Relaxed point defects in MgZr2N3 (C2/m)

Each is one defect in a periodic cell, named by the atoms that it adds and removes. Nearby atoms may have rearranged, and its site needn't be the most stable one. Unless it was free, the lattice is the bulk crystal's, which may come from another functional.

One N vacancy (Mg12N35Zr24), relaxed in r2SCAN:
71
Lattice="-3.6939 0 10.442 4.6296 -4.8069 10.4462 9.2592 0 20.8924" pbc="T T T"
Zr 0.927 0 5.211
N 1.85 -1.591 6.534
N -0.907 0 6.548
Zr 2.776 -3.181 7.822
Zr 2.776 0 7.854
N 3.7 -1.597 9.127
N 0.929 0 9.133
Mg 4.605 -3.162 10.418
Zr -0.859 0 10.406
Mg 1.862 -1.607 10.451
N 2.799 -3.211 11.748
N 0.009 -1.585 11.746
N 2.796 0 11.776
Zr 0.92 -3.189 13.06
Zr 3.705 -1.633 13.053
Zr 0.928 0 13.057
N 4.642 -3.221 14.346
N -0.933 0 14.349
N 4.614 0 14.343
N 1.858 -1.591 14.353
Mg 2.781 -3.197 15.679
Mg 0.012 -1.59 15.675
Mg 5.551 -1.594 15.674
Zr 2.793 0 15.681
N 0.936 -3.206 16.991
N 6.48 -3.216 16.98
N 3.708 -1.599 16.962
N 0.943 0 16.997
N 6.487 0 17.001
Zr 4.629 -3.167 18.279
Zr 1.867 -1.623 18.278
Zr 7.406 -1.626 18.268
Zr 4.632 0 18.288
N 2.778 -3.228 19.586
N 8.33 -3.21 19.573
N 5.569 -1.601 19.579
N 2.774 0 19.571
N 8.313 0 19.554
Mg 6.492 -3.2 20.898
Mg 3.71 -1.61 20.897
Mg 9.234 -1.645 20.864
Zr 0.957 0 20.916
Zr 6.478 0 20.896
N 4.639 -3.222 22.192
N 1.85 -1.616 22.188
N 7.428 -1.596 22.194
N 4.643 0 22.2
Zr 8.335 -3.174 23.499
Zr 2.821 -3.11 23.535
Zr 5.55 -1.618 23.506
Zr 2.798 0 23.496
Zr 8.229 0 23.55
N 6.488 -3.216 24.799
N 3.705 -1.621 24.834
N 9.271 -1.586 24.792
N 6.503 0 24.825
Mg 4.642 -3.217 26.121
Mg 10.181 -3.213 26.12
Mg 7.411 -1.61 26.125
Zr 4.631 0 26.063
N 8.338 -3.208 27.408
N 5.566 -1.601 27.437
Zr 6.497 -3.184 28.724
Zr 9.259 -1.64 28.726
Zr 6.486 0 28.715
N 10.199 -3.206 30.026
N 7.407 -1.579 30.032
Mg 8.34 -3.197 31.343
N 6.479 -3.191 32.634
Zr 7.45 -1.697 33.981
N 8.335 -3.186 35.28
